Relaxed structures: In0.8125Al0.1875As0.875Sb0.125/In0.25Al0.75Sb on In0.25Al0.75Sb(110)

Each layer is strained to the substrate's lattice, and an alloy is one quasirandom cell.

Bulk In0.8125Al0.1875As0.875Sb0.125, strained in its (110) plane (3 Al, 14 As, 13 In and 2 Sb atoms), relaxed in r2SCAN+rVV10:
32
Lattice="8.8459 0 0 0 12.51 0 0 0 8.4116" pbc="T T T"
In 4.48 0.023 1.081
In 8.788 0.004 1.067
Sb 6.619 4.528 1.058
As 2.235 4.713 1.08
In 4.398 6.294 1.076
As 2.226 11.054 1.073
In 0.036 6.207 1.167
As 6.618 10.899 1.166
As 4.516 1.648 3.171
As 8.759 1.644 3.171
Al 6.624 3.005 3.248
In 2.229 3.081 3.158
As 4.519 7.935 3.173
As 8.741 7.928 3.183
In 2.207 9.39 3.168
Al 6.628 9.37 3.158
As 6.619 10.897 5.146
As 6.613 4.505 5.241
As 2.225 4.711 5.23
In 8.789 6.122 5.157
In 4.469 6.21 5.228
As 2.226 11.053 5.234
In 4.465 12.507 5.225
In 8.804 12.489 5.239
As 4.519 1.617 7.341
As 8.749 1.618 7.341
Al 6.633 3.01 7.258
Sb 0.018 7.845 7.345
As 4.413 7.843 7.338
In 2.303 9.478 7.347
In 2.211 3.108 7.355
In 6.549 9.424 7.362

A superlattice of the two layers (30 Al, 28 As, 34 In and 36 Sb atoms), relaxed in r2SCAN:
128
Lattice="8.8459 0 0 0 12.51 0 0 0 34.4974" pbc="T T T"
As 2.21 4.66 1
In 0.045 6.242 1.033
As 2.206 10.906 1.036
Sb 6.637 4.547 1.124
In 4.378 6.235 1.076
As 6.636 10.781 1.105
In 4.463 12.389 1.054
In 8.802 12.399 1.087
As 4.515 1.557 3.118
In 2.219 3.005 3.087
As 8.746 7.843 3.147
Al 6.631 9.279 3.127
As 8.755 1.556 3.161
Al 6.628 2.924 3.238
As 4.517 7.853 3.185
In 2.207 9.293 3.164
In 8.788 6.027 5.12
As 6.616 10.822 5.107
As 6.61 4.411 5.237
As 2.227 4.617 5.178
In 4.47 6.119 5.226
As 2.228 10.982 5.207
In 4.466 12.445 5.205
In 8.801 12.412 5.235
As 4.52 1.538 7.338
As 8.747 1.54 7.334
Al 6.632 2.93 7.255
In 2.21 3.033 7.321
Sb 0.017 7.755 7.317
As 4.412 7.757 7.332
In 6.548 9.341 7.322
In 2.304 9.397 7.315
Sb 6.619 4.451 9.462
As 2.233 4.637 9.459
In 4.398 6.219 9.491
As 6.619 10.813 9.542
As 2.224 10.973 9.452
In 8.786 12.431 9.464
In 4.481 12.45 9.493
In 0.034 6.138 9.579
In 2.226 2.999 11.533
Al 6.629 9.295 11.54
As 4.514 1.557 11.6
As 8.759 1.553 11.569
Al 6.626 2.914 11.64
As 4.517 7.866 11.589
As 8.744 7.852 11.611
In 2.206 9.329 11.553
As 6.618 10.821 13.523
As 6.611 4.435 13.609
As 2.226 4.636 13.593
In 8.788 6.048 13.602
In 4.472 6.113 13.624
As 2.224 10.97 13.637
In 4.468 12.436 13.685
In 8.797 12.419 13.659
As 8.736 1.642 15.698
In 2.223 3.048 15.72
Al 6.627 3.025 15.664
In 2.324 9.312 15.688
In 6.536 9.311 15.698
As 4.54 1.577 15.818
Sb 0.003 7.736 15.838
As 4.434 7.693 15.775
In 8.809 0.087 17.834
Sb 6.615 4.719 17.774
Al 4.458 6.334 17.837
Al 4.468 0.146 17.853
Sb 2.236 4.822 17.931
Sb 2.324 11.083 17.857
Al 8.812 6.238 18.002
Sb 6.526 10.966 17.977
Sb 4.51 7.794 20.11
In 2.229 9.449 20.145
Sb 4.431 1.485 20.163
Sb 8.845 1.563 20.214
In 2.244 3.213 20.224
In 6.609 3.227 20.161
Sb 8.758 7.825 20.167
Al 6.614 9.439 20.185
Al 4.437 0.036 22.399
Al 8.831 0.048 22.39
Sb 6.627 4.855 22.447
Al 4.434 6.365 22.375
Al 8.834 6.374 22.418
Sb 6.636 10.993 22.397
Sb 2.218 4.877 22.477
Sb 2.208 11.061 22.458
Sb 4.432 1.659 24.55
Sb 8.84 1.733 24.471
Al 6.62 3.22 24.546
Sb 4.424 7.919 24.547
Al 2.228 3.228 24.576
Sb 0 7.944 24.584
Al 2.225 9.443 24.57
Al 6.623 9.443 24.585
Al 4.441 0.061 26.717
In 8.827 0.062 26.732
Sb 2.212 4.837 26.718
Sb 6.634 4.815 26.68
Al 4.436 6.344 26.72
Al 8.832 6.345 26.728
Sb 2.297 11.003 26.708
Sb 6.548 10.931 26.8
Sb 4.427 1.507 28.954
In 2.234 3.241 29.039
In 6.612 3.255 29.025
Sb 4.512 7.784 28.985
Sb 8.756 7.819 28.963
In 2.227 9.416 29.027
Al 6.617 9.431 29.037
Sb 8.841 1.583 29.073
Al 4.429 0.049 31.178
Al 8.838 0.046 31.223
Al 4.431 6.37 31.247
Al 8.836 6.371 31.208
Sb 6.631 11.005 31.249
Sb 6.63 4.848 31.346
Sb 2.215 4.868 31.335
Sb 2.213 11.074 31.301
Sb 4.405 1.649 33.316
Sb 0.015 7.997 33.323
Sb 0.018 1.649 33.352
Al 6.634 3.129 33.389
Sb 4.407 7.997 33.362
Al 2.212 3.243 33.47
Al 2.21 9.538 33.483
Al 6.635 9.49 33.487
